Relaxed crystal structures

Mo7Si (Pm-3), relaxed in r2SCAN:
{"group": "Pm-3", "cell": {"a": 4.964}, "sites": [["Si", "1a", 0, 0, 0], ["Mo", "1b", 0.5, 0.5, 0.5], ["Mo", "6f", 0.2455, 0, 0.5]]}

Mo (Pm-3n), relaxed in r2SCAN:
{"group": "Pm-3n", "cell": {"a": 5.026}, "sites": [["Mo", "2a", 0, 0, 0], ["Mo", "6c", 0.25, 0, 0.5]]}

Mo9Si7 (I-42m), relaxed in r2SCAN:
{"group": "I-42m", "cell": {"a": 9.656, "c": 4.811}, "sites": [["Mo", "2a", 0, 0, 0], ["Si", "2b", 0, 0, 0.5], ["Si", "4c", 0, 0.5, 0], ["Si", "8i", 0.1676, 0.1676, 0.7553], ["Mo", "16j", 0.0743, 0.7238, 0.7425]]}

Mo2Si3 (I4/mmm), relaxed in PBEsol:
{"group": "I4/mmm", "cell": {"a": 3.139, "c": 13.697}, "sites": [["Si", "2a", 0, 0, 0], ["Mo", "4e", 0, 0, 0.3944], ["Si", "4e", 0, 0, 0.2003]]}

Mo8Si15 (I4/mmm), relaxed in r2SCAN:
{"group": "I4/mmm", "cell": {"a": 3.187, "c": 60.721}, "sites": [["Si", "2a", 0, 0, 0], ["Mo", "4e", 0, 0, 0.4761], ["Si", "4e", 0, 0, 0.0448], ["Si", "4e", 0, 0, 0.4331], ["Mo", "4e", 0, 0, 0.0887], ["Si", "4e", 0, 0, 0.3902], ["Si", "4e", 0, 0, 0.1317], ["Mo", "4e", 0, 0, 0.3467], ["Si", "4e", 0, 0, 0.1744], ["Si", "4e", 0, 0, 0.3036], ["Mo", "4e", 0, 0, 0.2178], ["Si", "4e", 0, 0, 0.261]]}

Mo8Si15 (C2/m), relaxed in r2SCAN:
{"group": "I2/m", "cell": {"a": 3.189, "b": 3.198, "c": 60.688, "beta": 91.28}, "sites": [["Si", "2a", 0, 0, 0], ["Mo", "4i", 0.0948, 0, 0.4756], ["Si", "4i", 0.919, 0, 0.0448], ["Si", "4i", 0.0758, 0, 0.433], ["Mo", "4i", 0.933, 0, 0.0887], ["Si", "4i", 0.0584, 0, 0.3903], ["Si", "4i", 0.9504, 0, 0.1317], ["Mo", "4i", 0.0406, 0, 0.3467], ["Si", "4i", 0.9683, 0, 0.1744], ["Si", "4i", 0.0225, 0, 0.3036], ["Mo", "4i", 0.9865, 0, 0.2178], ["Si", "4i", 0.0046, 0, 0.261]]}

Mo2Si5 (I4/mmm), relaxed in PBEsol:
{"group": "I4/mmm", "cell": {"a": 3.208, "c": 18.152}, "sites": [["Si", "2a", 0, 0, 0], ["Si", "4e", 0, 0, 0.4295], ["Mo", "4e", 0, 0, 0.1419], ["Si", "4e", 0, 0, 0.2863]]}

Mo2Si (P6222), relaxed in r2SCAN:
{"group": "P6_222", "cell": {"a": 4.874, "c": 12.619}, "sites": [["Si", "3b", 0, 0, 0.5], ["Si", "3d", 0.5, 0, 0.5], ["Mo", "6f", 0.5, 0, 0.105], ["Mo", "6i", 0.1726, 0.3452, 0]]}

Mo2Si (P6222), relaxed in PBEsol:
{"group": "P6_222", "cell": {"a": 4.853, "c": 12.567}, "sites": [["Si", "3b", 0, 0, 0.5], ["Si", "3d", 0.5, 0, 0.5], ["Mo", "6f", 0.5, 0, 0.1048], ["Mo", "6i", 0.1728, 0.3456, 0]]}

Mo11Si5 (I422), relaxed in r2SCAN:
{"group": "I422", "cell": {"a": 9.719, "c": 4.97}, "sites": [["Mo", "2a", 0, 0, 0], ["Si", "2b", 0, 0, 0.5], ["Mo", "4c", 0, 0.5, 0], ["Si", "8j", 0.1676, 0.6676, 0.25], ["Mo", "16k", 0.0743, 0.2278, 0.255]]}

Mo3Si (I-42m), relaxed in r2SCAN:
{"group": "I-42m", "cell": {"a": 9.898, "c": 4.862}, "sites": [["Mo", "8g", 0.3535, 0, 0.5], ["Mo", "8i", 0.0886, 0.0886, 0.258], ["Mo", "8i", 0.2963, 0.2963, 0.229], ["Si", "8f", 0.2915, 0, 0]]}

Mo19Si5 (Pmmm), relaxed in r2SCAN:
{"group": "Pmmm", "cell": {"a": 4.914, "b": 4.91, "c": 14.728}, "sites": [["Mo", "1a", 0, 0, 0], ["Si", "2q", 0, 0, 0.3344], ["Si", "2t", 0.5, 0.5, 0.1676], ["Si", "1h", 0.5, 0.5, 0.5], ["Mo", "4w", 0.2532, 0, 0.1702], ["Mo", "2j", 0.2501, 0, 0.5], ["Mo", "2o", 0.5, 0.2532, 0], ["Mo", "4v", 0.5, 0.2514, 0.3352], ["Mo", "2r", 0, 0.5, 0.0851], ["Mo", "2r", 0, 0.5, 0.2504], ["Mo", "2r", 0, 0.5, 0.4169]]}
